Relaxed surfaces of Ba2WN2O2 (P21/c)

Miller indices refer to the conventional cell with roughly a = 6.3 Å, b = 7.9 Å, c = 12.2 Å, beta = 118.0°. A slab's termination, or an adsorbate's site, needn't be the most stable one. Unless it was free, the lattice is the bulk crystal's, which may come from another functional.

A (10-2) slab (16 Ba, 16 N, 16 O and 8 W atoms), relaxed in r2SCAN:
56
Lattice="7.8955 0 0 0 12.8852 0 0 0 27.6125" pbc="T T F"
O 4.657 5.065 8.375
O 7.186 11.508 8.375
O 7.637 4.062 9.193
O 4.206 10.504 9.193
Ba 2.447 4.358 9.394
Ba 1.501 10.801 9.394
W 5.941 4.725 9.631
W 5.902 11.167 9.631
N 5.22 3.458 10.727
N 6.03 6.182 10.707
N 6.623 9.9 10.727
N 5.813 12.625 10.707
Ba 7.54 1.813 10.77
Ba 4.303 8.255 10.77
N 2.301 5.983 11.537
N 1.647 12.426 11.537
Ba 3.907 1.207 11.731
Ba 0.041 7.65 11.731
N 1.886 3.132 11.852
N 2.061 9.575 11.852
W 1.729 4.721 12.706
W 2.219 11.164 12.706
Ba 5.256 4.959 12.953
Ba 6.587 11.402 12.953
O 7.878 5.072 13.183
O 3.965 11.515 13.183
O 6.699 1.592 13.351
O 5.144 8.034 13.351
O 2.751 4.851 14.262
O 1.196 11.293 14.262
O 3.93 1.37 14.43
O 0.018 7.813 14.43
Ba 1.308 1.483 14.66
Ba 2.64 7.926 14.66
W 5.676 1.721 14.906
W 6.167 8.164 14.906
N 5.834 3.31 15.761
N 6.009 9.753 15.761
Ba 7.854 5.235 15.882
Ba 3.989 11.678 15.882
N 6.248 0.459 16.076
N 5.595 6.902 16.076
Ba 3.593 4.63 16.842
Ba 0.355 11.072 16.842
N 2.083 0.26 16.906
N 1.272 2.985 16.886
N 1.865 6.703 16.906
N 2.675 9.428 16.886
W 1.993 1.718 17.981
W 1.955 8.161 17.981
Ba 6.394 2.085 18.219
Ba 5.449 8.527 18.219
O 3.689 2.381 18.419
O 0.259 8.824 18.419
O 0.71 1.378 19.238
O 3.238 7.82 19.238

A (010) slab (16 Ba, 16 N, 16 O and 8 W atoms), relaxed in r2SCAN:
56
Lattice="6.2716 0 0 -0.8383 10.746 0 0 0 31.734" pbc="T T F"
O 0.243 10.436 8.062
Ba 1.284 2.251 8.207
O 2.667 4.123 9.3
Ba 1.251 6.452 9.353
N 4.963 6.002 9.582
N 5.6 3.065 9.689
W 0.801 10.019 9.754
N 2.282 8.993 9.899
W 4.372 4.382 10.06
N 2.072 0.912 10.421
Ba 4.718 0.538 10.696
O -0.536 9.323 10.861
Ba 4.059 7.519 11.757
Ba 1.424 3.201 11.93
O 4.08 4.504 11.878
O 1.465 6.114 11.877
O 6.054 1.528 13.236
Ba 0.714 10.036 13.238
N 3.436 9.964 13.408
W 1.017 6.236 13.676
N 3.073 1.853 13.832
N -0.498 7.191 13.929
W 4.559 0.859 14.121
N 0.697 4.571 14.296
Ba 4.255 4.636 14.51
O 2.464 6.867 14.663
Ba 4.191 8.543 15.834
O 0.499 10.075 15.816
O 4.934 0.671 15.918
Ba 1.242 2.203 15.9
O 2.969 3.879 17.071
Ba 1.178 6.11 17.224
N 4.736 6.175 17.438
W 0.874 9.887 17.613
N 5.931 3.555 17.805
N 2.36 8.893 17.902
W 4.416 4.51 18.058
N 1.997 0.782 18.326
Ba 4.72 0.71 18.496
O -0.621 9.218 18.498
Ba 4.009 7.545 19.804
O 3.968 4.632 19.857
O 1.353 6.242 19.856
Ba 1.375 3.227 19.977
O 5.969 1.423 20.873
Ba 0.716 10.208 21.038
N 3.361 9.834 21.313
W 1.061 6.364 21.674
N 3.152 1.753 21.835
W 4.632 0.727 21.98
N -0.167 7.681 22.045
N 0.47 4.744 22.152
Ba 4.183 4.294 22.381
O 2.767 6.623 22.434
Ba 4.149 8.495 23.527
O 5.191 0.31 23.672

A (001) slab (8 Ba, 8 N, 8 O and 4 W atoms), relaxed in r2SCAN:
28
Lattice="6.2716 0 0 0 7.8955 0 0 0 25.567" pbc="T T F"
Ba 2.071 3.63 8.037
N 3.821 1.871 8.533
O 0.562 1.39 8.639
N 2.781 5.982 9.082
O 5.797 4.119 9.209
W 5.378 2.305 9.32
Ba 5.403 6.722 9.341
Ba 2.404 1.215 10.813
W 2.475 5.628 10.814
O 2.094 3.815 10.896
N 5.177 1.74 11.032
O 0.999 6.648 11.367
N 3.992 6.123 11.685
Ba 5.854 4.046 12.349
Ba 5.649 0.098 13.218
N 1.24 2.175 13.882
O 4.233 2.7 14.2
N 0.054 5.688 14.535
O 3.138 7.762 14.671
W 2.757 1.681 14.753
Ba 2.828 5.163 14.754
Ba 6.1 2.774 16.226
W 6.125 6.253 16.247
O 5.707 0.172 16.358
N 2.451 2.034 16.485
O 4.67 5.338 16.928
N 1.411 5.818 17.034
Ba 3.161 7.578 17.53

A (100) slab (16 Ba, 16 N, 16 O and 8 W atoms), relaxed in r2SCAN with the first 28 atoms held:
56
Lattice="7.8955 0 0 0 12.0415 0 0 0 26.7477" pbc="T T F"
N 6.001 0.218 11.435
N 5.842 6.238 11.435
W 1.735 3.199 11.482
W 2.213 9.219 11.482
Ba 5.23 3.253 11.652
Ba 6.613 9.274 11.652
O 7.824 3.193 11.867
O 4.019 9.214 11.867
N 2.421 4.803 11.957
N 1.526 10.823 11.957
O 2.614 1.935 12.535
O 1.334 7.955 12.535
Ba 0.011 5.715 13.251
Ba 3.937 11.736 13.251
Ba 7.885 0.667 13.497
Ba 3.958 6.688 13.497
O 5.282 4.447 14.213
O 6.561 10.468 14.213
N 5.474 1.579 14.791
N 6.369 7.6 14.791
O 0.072 3.189 14.88
O 3.876 9.209 14.88
Ba 2.665 3.128 15.095
Ba 1.282 9.149 15.095
N 2.053 0.143 15.312
W 6.161 3.183 15.266
N 1.895 6.164 15.312
W 5.682 9.204 15.266
Ba 7.653 3.407 8.253
Ba 4.191 9.427 8.253
O 7.052 1.076 8.746
O 4.791 7.097 8.746
O 7.794 5.947 9.053
O 4.049 11.968 9.053
N 5.482 4.333 9.322
N 6.361 10.354 9.322
Ba 2.464 6.005 9.59
W 6.024 6.01 9.641
Ba 1.484 12.026 9.59
W 5.82 12.031 9.641
N 1.926 3.034 9.695
N 2.022 9.054 9.695
W 1.872 0.372 17.107
N 5.969 3.348 17.053
W 2.076 6.393 17.107
N 5.874 9.369 17.053
Ba 5.431 0.376 17.157
Ba 6.412 6.397 17.157
N 2.413 2.049 17.426
N 1.534 8.069 17.426
O 0.101 0.435 17.695
O 3.847 6.455 17.695
O 0.844 5.306 18.002
O 3.104 11.327 18.002
Ba 0.243 2.975 18.495
Ba 3.705 8.996 18.495

A (001) slab (16 Ba, 16 N, 16 O and 8 W atoms), relaxed in r2SCAN with the first 32 atoms held:
56
Lattice="6.2716 0 0 0 7.8955 0 0 0 36.313" pbc="T T F"
N 4.005 6.001 11.942
Ba 5.861 3.937 12.294
Ba 5.642 7.885 13.273
N 1.227 2.053 13.625
O 4.211 2.614 13.97
W 2.701 1.735 14.623
Ba 2.829 5.23 14.749
N 0.114 5.474 14.671
O 3.048 7.824 14.792
O 5.739 0.072 16.148
Ba 5.958 2.665 16.191
N 2.401 2.421 16.269
W 6.085 6.161 16.317
O 4.575 5.282 16.97
N 1.288 5.842 17.315
Ba 3.145 0.011 17.667
Ba 2.925 3.958 18.646
N 4.782 1.895 18.998
O 1.495 1.334 19.343
W 6.256 2.213 19.996
N 3.669 6.369 20.044
Ba 0.112 6.613 20.122
O 0.331 4.019 20.165
O 3.022 3.876 21.521
Ba 3.241 1.282 21.564
N 5.956 1.526 21.642
W 3.369 5.682 21.69
O 1.859 6.561 22.343
N 4.843 6.001 22.688
Ba 0.428 3.937 23.04
Ba 0.209 7.885 24.019
N 2.065 2.053 24.371
Ba 2.093 3.739 8.084
N 3.817 1.959 8.445
O 0.568 1.443 8.516
W 5.382 2.296 9.261
O 5.804 4.118 9.319
N 2.869 6.102 9.264
Ba 5.467 6.735 9.475
Ba 2.394 1.18 10.738
O 2.161 3.785 10.844
N 5.191 1.573 10.917
W 2.53 5.595 10.952
O 1.02 6.547 11.52
O 5.05 2.599 24.793
W 3.54 1.647 25.361
N 0.879 5.521 25.396
O 3.909 7.732 25.469
Ba 3.676 5.128 25.575
Ba 0.603 2.788 26.838
O 0.266 0.171 26.994
N 3.201 2.154 27.049
W 0.688 6.244 27.052
O 5.502 5.391 27.797
N 2.253 5.907 27.868
Ba 3.977 7.687 28.229
